Relaxed structures: R-3m CuGaO2(01-12) on F-43m NbFeSb(100)

2 cells of CuGaO2(01-12) on 2 of NbFeSb(100), with [01-1-1] along [001]; the film is strained by −0.2% and −1.1% in the plane and +0.9% along its normal. The learned potential PET-MAD placed the film on the substrate, for up to three pairs of terminations. DFT then relaxed up to 6 Å on each side of the interface, with the rest of the substrate held and the rest of the film rigid, and the same atoms of each slab alone.

The interface (18 Cu, 16 Fe, 18 Ga, 16 Nb, 36 O and 16 Sb atoms), relaxed in r2SCAN+rVV10:
120
Lattice="4.1792 4.1792 0 -4.1792 4.1792 0 0 0 60.48" pbc="T T F"
Fe 2.088 4.177 7.587
Sb -3.957 4.183 8.587
Sb -0.227 4.181 8.587
Nb 2.089 2.289 8.904
Nb 2.086 6.068 8.907
Fe -0.003 2.09 10.266
Fe 0 6.269 10.266
Nb -4.173 4.179 11.678
Nb -0.007 4.179 11.68
Sb 2.089 2.095 11.764
Sb 2.09 6.265 11.765
Fe -2.09 4.179 13.204
Fe 2.09 4.179 13.204
Sb 0 0 14.681
Nb -2.09 2.09 14.681
Nb 2.09 2.09 14.681
Sb 0 4.179 14.681
Fe 0 2.09 16.159
Fe 0 6.269 16.159
Nb 0 0 17.636
Sb -2.09 2.09 17.636
Sb 2.09 2.09 17.636
Nb 0 4.179 17.636
Fe -2.09 4.179 19.114
Fe 2.09 4.179 19.114
Sb 0 0 20.591
Nb -2.09 2.09 20.591
Nb 2.09 2.09 20.591
Sb 0 4.179 20.591
Fe 0 2.09 22.069
Fe 0 6.269 22.069
Nb 0 0 23.546
Sb -2.09 2.09 23.546
Sb 2.09 2.09 23.546
Nb 0 4.179 23.546
Fe -2.09 4.179 25.024
Fe 2.09 4.179 25.024
Nb 2.081 2.094 26.516
Sb -0.007 4.174 26.506
Sb 4.173 4.178 26.492
Nb 2.077 6.265 26.48
Fe -0.001 2.057 27.979
Fe -0.035 6.284 27.956
Sb 2.031 6.181 29.391
Nb 0.058 0.08 29.457
Sb 2.109 2.237 29.536
Nb -0.084 4.19 29.465
Fe -2.001 4.144 30.666
O -0.056 0.576 31.745
O -2.062 2.925 32.208
Cu 1.378 1.878 32.28
Ga 2.362 5.183 32.535
Ga 0.226 7.269 32.674
Cu -0.778 4.102 32.794
O 2.488 3.25 33.104
O 0.476 5.397 33.141
O 2.711 5.507 34.478
O 0.568 7.642 34.543
Cu -0.254 2.594 35.035
Ga 2.842 3.62 35.046
Cu -2.349 4.694 35.068
Ga 0.821 5.742 35.068
O 0.976 3.843 35.6
O -1.094 5.925 35.598
O 3.222 3.993 36.977
O 1.144 6.083 36.977
Cu 0.292 1.057 37.522
Cu -1.798 3.147 37.522
Ga 1.337 4.191 37.522
Ga -0.752 6.281 37.522
O 1.537 2.297 38.064
O -0.553 4.387 38.064
O 1.668 4.53 39.457
O -0.422 6.619 39.457
Cu -1.266 1.59 39.999
Ga 1.87 2.634 39.999
Cu -3.355 3.679 39.999
Ga -0.22 4.723 39.999
O -0.02 2.829 40.541
O -2.11 4.919 40.541
O 2.2 2.972 41.934
O 0.11 5.062 41.934
Ga 0.312 3.166 42.477
Cu 3.446 4.211 42.477
Ga -1.777 5.256 42.477
Cu 1.356 6.301 42.477
O 0.512 1.272 43.019
O -1.578 3.362 43.019
O 0.643 3.504 44.412
O -1.447 5.594 44.412
Ga 0.845 1.609 44.954
Ga -1.245 3.698 44.954
Cu 1.889 4.744 44.955
Cu -0.201 6.833 44.955
O -1.046 1.804 45.496
O -3.135 3.894 45.496
O 1.175 1.947 46.89
O -0.915 4.037 46.89
Ga -0.713 2.141 47.432
Cu 2.421 3.186 47.432
Ga -2.802 4.231 47.432
Cu 0.331 5.276 47.432
O 3.666 4.426 47.974
O 1.576 6.516 47.974
O -0.363 2.489 49.354
O -2.452 4.579 49.354
Ga -0.146 0.616 49.915
Ga -2.236 2.706 49.915
Cu 0.885 3.732 49.854
Cu -1.204 5.822 49.854
O 2.128 4.979 50.377
O 0.039 7.069 50.377
O 0.147 0.906 51.893
O -1.943 2.996 51.893
Cu 1.428 2.186 52.31
Cu -0.661 4.276 52.31
Ga 2.327 5.177 52.292
Ga 0.238 7.266 52.292
O 2.667 3.428 52.905
O 0.578 5.517 52.905

The strained slab of R-3m CuGaO2(01-12) alone (18 Cu, 18 Ga and 36 O atoms), relaxed in r2SCAN+rVV10:
72
Lattice="4.1792 4.1792 0 -4.1792 4.1792 0 0 0 34.56" pbc="T T F"
O 0.009 0.823 6.862
O -2.08 2.913 6.863
Cu 1.247 2.061 7.451
Cu -0.842 4.151 7.451
Ga 2.436 5.339 7.466
Ga 0.346 7.429 7.465
O 2.527 3.34 7.861
O 0.437 5.431 7.861
O 2.637 5.541 9.376
O 0.548 7.63 9.376
Ga 2.822 3.636 9.845
Ga 0.732 5.725 9.846
Cu -0.299 2.604 9.906
Cu -2.389 4.693 9.906
O 0.948 3.85 10.396
O -1.143 5.94 10.396
O 3.185 3.999 11.782
O 1.095 6.089 11.782
Cu 0.253 1.068 12.325
Cu -1.837 3.157 12.325
Ga 1.298 4.202 12.324
Ga -0.791 6.291 12.324
O 1.498 2.308 12.867
O -0.592 4.397 12.867
O 1.629 4.54 14.26
O -0.461 6.629 14.26
Cu -1.305 1.6 14.802
Ga 1.831 2.644 14.802
Cu -3.394 3.689 14.802
Ga -0.259 4.734 14.802
O -0.06 2.84 15.344
O -2.149 4.929 15.344
O 2.161 2.982 16.737
O 0.071 5.072 16.737
Ga 0.273 3.176 17.279
Cu 3.407 4.222 17.28
Ga -1.816 5.266 17.279
Cu 1.317 6.311 17.28
O 0.473 1.282 17.822
O -1.617 3.372 17.822
O 0.604 3.515 19.215
O -1.486 5.604 19.215
Ga 0.805 1.619 19.757
Ga -1.284 3.709 19.757
Cu 1.849 4.754 19.757
Cu -0.24 6.843 19.757
O -1.085 1.814 20.299
O -3.174 3.904 20.299
O 1.136 1.957 21.693
O -0.954 4.047 21.693
Ga -0.752 2.151 22.235
Cu 2.381 3.196 22.235
Ga -2.842 4.241 22.235
Cu 0.292 5.286 22.235
O 3.627 4.436 22.777
O 1.537 6.526 22.777
O -0.402 2.499 24.157
O -2.491 4.589 24.157
Ga -0.185 0.626 24.718
Ga -2.275 2.716 24.718
Cu 0.846 3.743 24.657
Cu -1.243 5.832 24.657
O 2.089 4.989 25.18
O 0 7.079 25.18
O 0.108 0.917 26.696
O -1.982 3.006 26.696
Cu 1.389 2.197 27.113
Cu -0.7 4.286 27.113
Ga 2.288 5.187 27.095
Ga 0.199 7.277 27.095
O 2.628 3.438 27.708
O 0.539 5.528 27.708
